Relaxed structures: P63mc InN(0001)A on R-3m KPrS2(0001)

8 cells of InN(0001)A on 6 of KPrS2(0001), with [11-20] along [10-10]; the film is strained by +2.9% and +2.9% in the plane and −2.4% along its normal. The learned potential PET-MAD placed the film on the substrate, for up to three pairs of terminations. DFT then relaxed up to 6 Å on each side of the interface, with the rest of the substrate held and the rest of the film rigid, and the same atoms of each slab alone.

The interface (64 In, 18 K, 64 N, 18 Pr and 36 S atoms), relaxed in r2SCAN+rVV10:
200
Lattice="0 7.2872 0 -12.6218 0 0 0 0 60.48" pbc="T T F"
K -10.521 3.674 7.891
K -6.314 3.674 7.891
K -2.107 3.674 7.891
S -8.417 2.463 9.654
S -4.21 2.463 9.654
S -0.003 2.463 9.654
S -10.52 6.048 9.72
S -6.313 6.048 9.72
S -2.106 6.048 9.72
Pr -10.522 1.196 11.214
Pr -6.314 1.196 11.214
Pr -2.107 1.196 11.214
Pr -8.42 4.875 11.297
Pr -4.213 4.875 11.297
Pr -0.006 4.875 11.297
S -8.416 0.03 12.826
S -4.209 0.03 12.826
S -0.002 0.03 12.826
S -10.52 3.614 12.83
S -6.313 3.614 12.83
S -2.105 3.614 12.83
K -8.414 2.429 14.897
K -4.207 2.429 14.897
K 0 2.429 14.897
K -10.518 6.073 14.897
K -6.311 6.073 14.897
K -2.104 6.073 14.897
S -10.518 1.214 16.999
S -6.311 1.214 16.999
S -2.104 1.214 16.999
S -8.414 4.858 16.999
S -4.207 4.858 16.999
S 0 4.858 16.999
Pr -8.414 0 18.546
Pr -4.207 0 18.546
Pr 0 0 18.546
Pr -10.518 3.644 18.546
Pr -6.311 3.644 18.546
Pr -2.104 3.644 18.546
S -8.414 2.429 20.094
S -4.207 2.429 20.094
S 0 2.429 20.094
S -10.518 6.073 20.094
S -6.311 6.073 20.094
S -2.104 6.073 20.094
K -10.518 1.214 22.196
K -6.311 1.214 22.196
K -2.104 1.214 22.196
K -8.414 4.858 22.196
K -4.207 4.858 22.196
K 0 4.858 22.196
S -4.267 0.009 24.266
S -2.109 3.596 24.259
S -6.39 3.662 24.347
S -12.553 7.274 24.253
S -8.414 0.058 24.367
S -10.462 3.634 24.364
Pr -2.099 6.076 25.725
Pr -12.601 2.389 25.805
Pr -4.259 2.432 25.804
Pr -10.488 6.08 25.899
Pr -6.331 6.103 25.902
Pr -8.419 2.439 25.994
S -2.104 1.144 27.239
S -12.61 4.889 27.268
S -4.234 4.871 27.286
S -10.575 1.122 27.547
S -6.355 1.293 27.54
S -8.321 4.912 27.563
K -2.091 3.612 28.714
K -10.584 3.69 29.414
K -4.158 7.284 29.396
In -10.457 0.166 30.216
In -7.278 1.719 30.212
In -7.519 5.43 30.196
In -4.309 3.761 30.733
N -9.305 1.819 30.813
In -1.118 1.774 30.849
N -6.417 3.639 30.83
In -0.958 5.508 30.779
N -9.518 5.664 30.824
N -6.447 7.159 30.812
N -12.53 0.046 30.949
N -3.2 1.969 30.923
N -0.104 3.609 30.944
N -3.053 5.433 30.927
In -9.431 1.873 32.946
In -6.349 7.257 32.95
In -9.502 5.507 32.953
In -3.271 1.819 33.078
In -12.547 3.647 33.096
In -6.431 3.656 33.09
In -3.187 5.547 33.077
In -12.535 0.028 33.206
N -1.086 1.825 33.62
N -4.282 3.697 33.624
N -1.034 5.496 33.636
N -4.276 0.016 33.689
N -10.466 0.061 33.679
N -7.358 1.802 33.66
N -10.476 3.67 33.672
N -7.419 5.479 33.661
In -10.53 0.023 35.836
In -4.22 0.023 35.836
In -7.375 1.845 35.836
In -1.064 1.845 35.836
In -10.53 3.667 35.836
In -4.22 3.667 35.836
In -7.375 5.488 35.836
In -1.064 5.488 35.836
N -6.323 0.023 36.453
N -0.012 0.023 36.453
N -9.478 1.845 36.453
N -3.167 1.845 36.453
N -6.323 3.667 36.453
N -0.012 3.667 36.453
N -9.478 5.489 36.453
N -3.167 5.489 36.453
In -6.323 0.023 38.63
In -0.012 0.023 38.63
In -9.479 1.845 38.63
In -3.168 1.845 38.63
In -6.323 3.667 38.63
In -0.012 3.667 38.63
In -9.479 5.489 38.63
In -3.168 5.489 38.63
N -10.53 0.023 39.246
N -4.22 0.023 39.246
N -7.375 1.845 39.246
N -1.064 1.845 39.246
N -10.53 3.667 39.246
N -4.22 3.667 39.246
N -7.375 5.489 39.246
N -1.064 5.489 39.246
In -10.53 0.023 41.423
In -4.22 0.023 41.423
In -7.375 1.845 41.423
In -1.064 1.845 41.423
In -10.53 3.667 41.423
In -4.22 3.667 41.423
In -7.375 5.488 41.423
In -1.064 5.488 41.423
N -6.323 0.023 42.04
N -0.012 0.023 42.04
N -9.478 1.845 42.04
N -3.167 1.845 42.04
N -6.323 3.667 42.04
N -0.012 3.667 42.04
N -9.478 5.489 42.04
N -3.167 5.489 42.04
In -6.323 0.023 44.218
In -0.012 0.023 44.218
In -9.479 1.845 44.218
In -3.168 1.845 44.218
In -6.323 3.667 44.218
In -0.012 3.667 44.218
In -9.479 5.489 44.218
In -3.168 5.489 44.218
N -10.53 0.023 44.834
N -4.22 0.023 44.834
N -7.375 1.845 44.834
N -1.064 1.845 44.834
N -10.53 3.667 44.834
N -4.22 3.667 44.834
N -7.375 5.489 44.834
N -1.064 5.489 44.834
In -10.534 0.021 47.04
In -4.221 0.021 46.989
In -7.374 1.845 47.041
In -1.064 1.84 47.041
In -10.532 3.664 46.989
In -4.223 3.665 47.04
In -7.375 5.484 47.041
In -1.063 5.489 47.041
N -6.307 0.021 47.54
N -0.012 0.022 47.529
N -3.177 1.828 47.543
N -9.489 1.859 47.54
N -12.618 3.664 47.54
N -6.323 3.666 47.529
N -9.488 5.471 47.543
N -3.178 5.502 47.54
In -6.343 0.019 49.742
In -9.47 1.825 49.743
In -3.16 1.857 49.746
In -0.032 3.662 49.742
In -9.471 5.5 49.746
In -3.159 5.469 49.743
In -0.013 0.02 49.768
In -6.324 3.663 49.768
N -7.372 1.845 50.046
N -1.061 1.835 50.046
N -7.372 5.479 50.046
N -1.061 5.489 50.046
N -10.538 0.018 50.053
N -4.227 3.662 50.053
N -4.22 0.019 50.379
N -10.531 3.663 50.379
In -4.226 0.015 52.562
In -10.537 3.658 52.562

The strained slab of P63mc InN(0001)A alone (64 In and 64 N atoms), relaxed in r2SCAN+rVV10:
128
Lattice="0 7.2872 0 -12.6218 0 0 0 0 35.84" pbc="T T F"
In -10.491 0.024 6.927
In -7.407 1.814 6.927
In -1.095 1.878 6.927
In -4.18 3.667 6.927
In -7.406 5.522 6.927
In -1.096 5.458 6.927
N -6.375 0.025 7.199
N -0.017 0.024 7.187
N -9.469 1.818 7.198
N -3.158 1.873 7.198
N -6.328 3.668 7.187
N -0.064 3.668 7.199
N -9.469 5.517 7.198
N -3.158 5.462 7.198
In -6.284 0.024 9.36
In -3.201 1.804 9.357
In -9.512 1.889 9.357
In -12.595 3.668 9.36
In -9.512 5.447 9.357
In -3.201 5.532 9.357
In -0.02 0.024 9.478
In -6.331 3.668 9.478
N -10.537 0.024 9.975
N -4.229 0.024 10.028
N -7.384 1.845 9.975
N -1.074 1.847 9.975
N -10.54 3.668 10.028
N -4.226 3.668 9.975
N -7.384 5.491 9.975
N -1.073 5.488 9.975
In -10.538 0.024 12.173
In -4.227 0.024 12.173
In -7.382 1.846 12.173
In -1.071 1.846 12.173
In -10.538 3.667 12.173
In -4.227 3.667 12.173
In -7.382 5.489 12.173
In -1.071 5.489 12.173
N -6.33 0.024 12.789
N -0.019 0.024 12.789
N -9.486 1.846 12.789
N -3.175 1.846 12.789
N -6.33 3.668 12.789
N -0.019 3.668 12.789
N -9.486 5.489 12.789
N -3.175 5.489 12.789
In -6.331 0.024 14.967
In -0.02 0.024 14.967
In -9.486 1.846 14.967
In -3.175 1.846 14.967
In -6.331 3.667 14.967
In -0.02 3.667 14.967
In -9.486 5.489 14.967
In -3.175 5.489 14.967
N -10.538 0.024 15.583
N -4.227 0.024 15.583
N -7.382 1.846 15.583
N -1.071 1.846 15.583
N -10.538 3.668 15.583
N -4.227 3.668 15.583
N -7.382 5.489 15.583
N -1.071 5.489 15.583
In -10.538 0.024 17.76
In -4.227 0.024 17.76
In -7.382 1.846 17.76
In -1.071 1.846 17.76
In -10.538 3.667 17.76
In -4.227 3.667 17.76
In -7.382 5.489 17.76
In -1.071 5.489 17.76
N -6.33 0.024 18.377
N -0.019 0.024 18.377
N -9.486 1.846 18.377
N -3.175 1.846 18.377
N -6.33 3.668 18.377
N -0.019 3.668 18.377
N -9.486 5.489 18.377
N -3.175 5.489 18.377
In -6.331 0.024 20.555
In -0.02 0.024 20.555
In -9.486 1.846 20.555
In -3.175 1.846 20.555
In -6.331 3.667 20.555
In -0.02 3.667 20.555
In -9.486 5.489 20.555
In -3.175 5.489 20.555
N -10.538 0.024 21.171
N -4.227 0.024 21.171
N -7.382 1.846 21.171
N -1.071 1.846 21.171
N -10.538 3.668 21.171
N -4.227 3.668 21.171
N -7.382 5.489 21.171
N -1.071 5.489 21.171
In -4.228 0.022 23.326
In -10.539 3.665 23.326
In -10.541 0.022 23.377
In -7.382 1.846 23.378
In -1.071 1.841 23.378
In -4.23 3.665 23.377
In -7.382 5.484 23.378
In -1.071 5.489 23.378
N -6.314 0.022 23.876
N -0.02 0.023 23.866
N -3.185 1.829 23.88
N -9.496 1.859 23.877
N -6.33 3.667 23.866
N -0.003 3.665 23.876
N -9.496 5.472 23.88
N -3.185 5.503 23.877
In -6.35 0.02 26.079
In -0.02 0.021 26.105
In -9.478 1.826 26.08
In -3.167 1.857 26.083
In -6.331 3.664 26.105
In -0.039 3.663 26.079
In -9.478 5.501 26.083
In -3.167 5.47 26.08
N -10.545 0.019 26.39
N -7.379 1.846 26.382
N -1.069 1.836 26.383
N -4.234 3.663 26.39
N -7.379 5.48 26.383
N -1.068 5.489 26.382
N -4.228 0.02 26.715
N -10.539 3.664 26.715
In -4.234 0.015 28.898
In -10.545 3.659 28.898

The interface (64 In, 18 K, 64 N, 18 Pr and 36 S atoms), relaxed in r2SCAN+rVV10:
200
Lattice="0 7.2872 0 -12.6218 0 0 0 0 60.48" pbc="T T F"
K -10.521 3.674 7.678
K -6.314 3.674 7.678
K -2.107 3.674 7.678
S -8.417 2.463 9.441
S -4.21 2.463 9.441
S -0.003 2.463 9.441
S -10.52 6.048 9.507
S -6.313 6.048 9.507
S -2.106 6.048 9.507
Pr -10.522 1.196 11
Pr -6.314 1.196 11
Pr -2.107 1.196 11
Pr -8.42 4.875 11.083
Pr -4.213 4.875 11.083
Pr -0.006 4.875 11.083
S -8.416 0.03 12.612
S -4.209 0.03 12.612
S -0.002 0.03 12.612
S -10.52 3.614 12.617
S -6.313 3.614 12.617
S -2.105 3.614 12.617
K -8.414 2.429 14.684
K -4.207 2.429 14.684
K 0 2.429 14.684
K -10.518 6.073 14.684
K -6.311 6.073 14.684
K -2.104 6.073 14.684
S -10.518 1.214 16.786
S -6.311 1.214 16.786
S -2.104 1.214 16.786
S -8.414 4.858 16.786
S -4.207 4.858 16.786
S 0 4.858 16.786
Pr -8.414 0 18.333
Pr -4.207 0 18.333
Pr 0 0 18.333
Pr -10.518 3.644 18.333
Pr -6.311 3.644 18.333
Pr -2.104 3.644 18.333
S -8.414 2.429 19.88
S -4.207 2.429 19.88
S 0 2.429 19.88
S -10.518 6.073 19.88
S -6.311 6.073 19.88
S -2.104 6.073 19.88
K -10.518 1.214 21.982
K -6.311 1.214 21.982
K -2.104 1.214 21.982
K -8.414 4.858 21.982
K -4.207 4.858 21.982
K 0 4.858 21.982
S -6.311 3.669 24.044
S -2.092 3.666 24.042
S -10.508 3.663 24.063
S -12.605 7.258 24.074
S -8.413 7.264 24.077
S -4.202 7.267 24.057
Pr -12.62 2.412 25.602
Pr -8.397 2.415 25.611
Pr -4.202 2.416 25.574
Pr -10.506 6.078 25.687
Pr -6.304 6.098 25.668
Pr -2.094 6.093 25.661
S -10.512 1.227 27.105
S -2.109 1.244 27.116
S -6.286 1.255 27.138
S -4.204 4.834 27.129
S -8.361 4.822 27.182
S -0.021 4.821 27.176
K -10.485 3.606 29.002
K -2.245 3.605 29.094
K -6.114 3.601 29.155
N -3.816 3.554 31.476
N -10.128 3.554 31.596
In -11.078 1.929 32.711
In -4.762 1.933 32.661
In -11.079 5.177 32.714
In -4.761 5.175 32.664
In -8.288 3.554 32.78
In -1.982 3.553 32.773
N -12.067 7.197 33.216
In -7.898 7.197 33.175
N -5.743 7.197 33.189
In -1.598 7.198 33.183
N -12.49 3.552 33.387
N -6.157 3.554 33.361
N -9.036 1.632 33.529
N -2.743 1.641 33.512
N -9.036 5.475 33.529
N -2.741 5.466 33.512
In -12.287 3.553 35.546
In -5.972 3.553 35.531
In -12.111 7.197 35.523
In -5.797 7.197 35.51
In -9.055 1.729 35.668
In -2.753 1.733 35.66
In -9.055 5.378 35.668
In -2.752 5.374 35.66
N -11.176 1.752 36.195
N -4.868 1.752 36.191
N -8.027 3.553 36.241
N -1.725 3.553 36.242
N -11.176 5.355 36.195
N -4.868 5.355 36.191
N -7.925 7.197 36.188
N -1.624 7.197 36.178
In -11.157 1.731 38.383
In -4.846 1.731 38.383
In -8.002 3.553 38.383
In -1.691 3.553 38.383
In -11.157 5.375 38.383
In -4.846 5.375 38.383
In -8.002 7.197 38.383
In -1.691 7.197 38.383
N -9.053 1.732 38.999
N -2.743 1.732 38.999
N -12.209 3.553 38.999
N -5.898 3.553 38.999
N -9.053 5.375 38.999
N -2.743 5.375 38.999
N -12.209 7.197 38.999
N -5.898 7.197 38.999
In -9.053 1.731 41.176
In -2.743 1.731 41.176
In -12.209 3.553 41.176
In -5.898 3.553 41.176
In -9.053 5.375 41.176
In -2.743 5.375 41.176
In -12.209 7.197 41.176
In -5.898 7.197 41.176
N -11.157 1.731 41.793
N -4.846 1.731 41.793
N -8.001 3.553 41.793
N -1.69 3.553 41.793
N -11.157 5.375 41.793
N -4.846 5.375 41.793
N -8.001 7.197 41.793
N -1.69 7.197 41.793
In -11.157 1.731 43.97
In -4.846 1.731 43.97
In -8.002 3.553 43.97
In -1.691 3.553 43.97
In -11.157 5.375 43.97
In -4.846 5.375 43.97
In -8.002 7.197 43.97
In -1.691 7.197 43.97
N -9.053 1.732 44.586
N -2.743 1.732 44.586
N -12.209 3.553 44.586
N -5.898 3.553 44.586
N -9.053 5.375 44.586
N -2.743 5.375 44.586
N -12.209 7.197 44.586
N -5.898 7.197 44.586
In -9.053 1.731 46.764
In -2.743 1.731 46.764
In -12.209 3.553 46.764
In -5.898 3.553 46.764
In -9.053 5.375 46.764
In -2.743 5.375 46.764
In -12.209 7.197 46.764
In -5.898 7.197 46.764
N -11.157 1.731 47.38
N -4.846 1.731 47.38
N -8.001 3.553 47.38
N -1.69 3.553 47.38
N -11.157 5.375 47.38
N -4.846 5.375 47.38
N -8.001 7.197 47.38
N -1.69 7.197 47.38
In -4.848 1.729 49.529
In -11.159 5.372 49.529
In -11.13 1.73 49.558
In -8.016 3.528 49.557
In -1.706 3.576 49.555
In -4.819 5.373 49.558
In -8.017 7.22 49.555
In -1.705 7.171 49.557
N -9.053 1.73 50.122
N -2.742 5.374 50.122
N -2.767 1.732 50.156
N -5.886 3.531 50.156
N -12.199 3.572 50.159
N -9.078 5.375 50.156
N -12.197 7.175 50.156
N -5.889 7.216 50.159
In -12.335 0.123 52.306
In -9.055 1.729 52.341
In -2.493 1.728 52.304
In -12.343 3.327 52.307
In -6.024 3.767 52.306
In -8.803 5.372 52.304
In -2.744 5.373 52.341
In -6.032 6.97 52.307
N -11.125 1.728 52.8
N -8.022 3.519 52.802
N -1.715 3.581 52.811
N -4.814 5.372 52.8
N -8.026 7.225 52.811
N -1.711 7.163 52.802

The strained slab of P63mc InN(0001)A alone (64 In and 64 N atoms), relaxed in r2SCAN+rVV10:
128
Lattice="0 7.2872 0 -12.6218 0 0 0 0 34.56" pbc="T T F"
N -10.115 3.554 6.643
N -3.803 3.554 6.643
In -11.073 1.93 7.746
In -4.762 1.93 7.746
In -11.073 5.177 7.747
In -4.762 5.177 7.747
In -8.269 3.554 7.81
In -1.958 3.554 7.81
In -7.891 7.197 8.244
In -1.581 7.197 8.244
N -12.049 7.197 8.262
N -5.738 7.197 8.262
N -12.473 3.553 8.443
N -6.162 3.553 8.443
N -9.032 1.636 8.58
N -2.721 1.636 8.58
N -9.032 5.471 8.58
N -2.721 5.471 8.58
In -12.275 3.553 10.598
In -5.964 3.553 10.599
In -12.097 7.197 10.575
In -5.786 7.197 10.575
In -9.048 1.733 10.719
In -2.737 1.733 10.719
In -9.048 5.373 10.719
In -2.737 5.373 10.719
N -7.919 7.197 11.241
N -1.609 7.197 11.24
N -11.165 1.752 11.253
N -4.854 1.752 11.253
N -8.021 3.553 11.303
N -1.71 3.553 11.303
N -11.165 5.354 11.253
N -4.854 5.354 11.253
In -11.145 1.731 13.44
In -4.834 1.731 13.44
In -7.989 3.553 13.44
In -1.678 3.553 13.44
In -11.145 5.375 13.44
In -4.834 5.375 13.44
In -7.989 7.197 13.44
In -1.678 7.197 13.44
N -9.041 1.731 14.056
N -2.73 1.731 14.056
N -12.197 3.553 14.056
N -5.886 3.553 14.056
N -9.041 5.375 14.056
N -2.73 5.375 14.056
N -12.197 7.197 14.056
N -5.886 7.197 14.056
In -9.041 1.731 16.233
In -2.73 1.731 16.233
In -12.196 3.553 16.233
In -5.886 3.553 16.233
In -9.041 5.375 16.233
In -2.73 5.375 16.233
In -12.196 7.196 16.233
In -5.886 7.196 16.233
N -11.144 1.731 16.85
N -4.833 1.731 16.85
N -7.989 3.553 16.85
N -1.678 3.553 16.85
N -11.144 5.375 16.85
N -4.833 5.375 16.85
N -7.989 7.197 16.85
N -1.678 7.197 16.85
In -11.145 1.731 19.027
In -4.834 1.731 19.027
In -7.989 3.553 19.027
In -1.678 3.553 19.027
In -11.145 5.375 19.027
In -4.834 5.375 19.027
In -7.989 7.197 19.027
In -1.678 7.197 19.027
N -9.041 1.731 19.643
N -2.73 1.731 19.643
N -12.197 3.553 19.643
N -5.886 3.553 19.643
N -9.041 5.375 19.643
N -2.73 5.375 19.643
N -12.197 7.197 19.643
N -5.886 7.197 19.643
In -9.041 1.731 21.821
In -2.73 1.731 21.821
In -12.196 3.553 21.821
In -5.886 3.553 21.821
In -9.041 5.375 21.821
In -2.73 5.375 21.821
In -12.196 7.196 21.821
In -5.886 7.196 21.821
N -11.144 1.731 22.437
N -4.833 1.731 22.437
N -7.989 3.553 22.437
N -1.678 3.553 22.437
N -11.144 5.375 22.437
N -4.833 5.375 22.437
N -7.989 7.197 22.437
N -1.678 7.197 22.437
In -11.118 1.729 24.615
In -4.836 1.728 24.586
In -8.004 3.528 24.614
In -1.694 3.576 24.612
In -11.147 5.372 24.586
In -4.807 5.373 24.615
In -8.005 7.219 24.612
In -1.693 7.171 24.614
N -9.041 1.73 25.179
N -2.755 1.731 25.213
N -5.874 3.531 25.212
N -12.187 3.572 25.215
N -9.066 5.375 25.213
N -2.73 5.373 25.179
N -12.185 7.174 25.212
N -5.876 7.215 25.215
In -12.322 0.123 27.363
In -9.043 1.729 27.398
In -2.48 1.728 27.361
In -12.331 3.327 27.364
In -6.012 3.767 27.363
In -8.791 5.372 27.361
In -2.732 5.372 27.398
In -6.02 6.97 27.364
N -11.112 1.728 27.857
N -8.009 3.519 27.858
N -1.702 3.581 27.868
N -4.801 5.372 27.857
N -8.013 7.224 27.868
N -1.698 7.162 27.858
